Relaxed structures: Im-3m Na(110) on Pm-3m SmRh(110)

4 cells of Na(110) on 3 of SmRh(110), with [1-10] along [1-11]; the film is strained by +1.5% and +1.5% in the plane and −1.1% along its normal. The learned potential PET-MAD placed the film on the substrate, for up to three pairs of terminations. DFT then relaxed up to 6 Å on each side of the interface, with the rest of the substrate held and the rest of the film rigid, and the same atoms of each slab alone.

The interface (Na16Rh15Sm15), relaxed in r2SCAN+rVV10:
46
Lattice="3.4682 4.9047 0 -6.9363 4.9047 0 0 0 34.56" pbc="T T F"
Sm -6.934 4.905 6.77
Sm -3.466 4.905 6.77
Sm 0.002 4.905 6.77
Rh -1.731 2.445 7.008
Rh -5.199 7.35 7.008
Rh -1.731 7.35 7.008
Rh -5.202 4.902 9.085
Rh -1.734 4.902 9.085
Rh 1.734 4.902 9.085
Sm -3.464 2.451 9.17
Sm 0.004 2.451 9.17
Sm -3.464 7.356 9.17
Sm 0 0 11.515
Rh -1.734 2.452 11.515
Rh 1.734 2.452 11.515
Sm -3.468 4.905 11.515
Sm 0 4.905 11.515
Rh -1.734 7.357 11.515
Sm -3.469 2.454 13.917
Sm 0.014 2.459 13.955
Rh -5.203 4.905 14.01
Rh -1.735 4.906 14.006
Rh 1.732 4.906 14.009
Sm -3.484 7.353 13.955
Rh -1.736 2.458 16.168
Rh -1.736 7.353 16.172
Rh 1.733 2.454 16.328
Sm -0.004 0.002 16.401
Sm -3.466 4.882 16.416
Sm -0.01 4.93 16.416
Na -1.714 2.681 19.002
Na -1.819 7.09 19.004
Na 1.734 3.952 19.295
Na -5.242 5.75 19.332
Na -3.469 4.229 22.037
Na -0.103 5.46 22.005
Na -0.109 1.776 22.201
Na -3.468 7.918 22.208
Na -1.793 3.001 25.112
Na 1.675 4.227 25.112
Na -5.261 5.453 25.112
Na -1.793 6.679 25.112
Na -0.059 1.779 28.035
Na -3.527 4.231 28.035
Na -0.059 5.457 28.035
Na -3.527 7.91 28.035

The strained slab of Im-3m Na(110) alone (Na16), relaxed in r2SCAN+rVV10:
16
Lattice="3.4682 4.9047 0 -6.9363 4.9047 0 0 0 22.4" pbc="T T F"
Na -1.825 2.973 6.746
Na -5.29 5.425 6.745
Na 1.648 4.198 6.76
Na -1.824 6.651 6.756
Na -0.084 1.756 9.697
Na -3.553 4.209 9.699
Na -0.085 5.435 9.706
Na -3.552 7.887 9.703
Na -1.803 3.006 12.644
Na 1.666 4.232 12.644
Na -5.271 5.458 12.644
Na -1.803 6.684 12.644
Na -0.068 1.784 15.567
Na -3.536 4.236 15.567
Na -0.068 5.462 15.567
Na -3.536 7.915 15.567
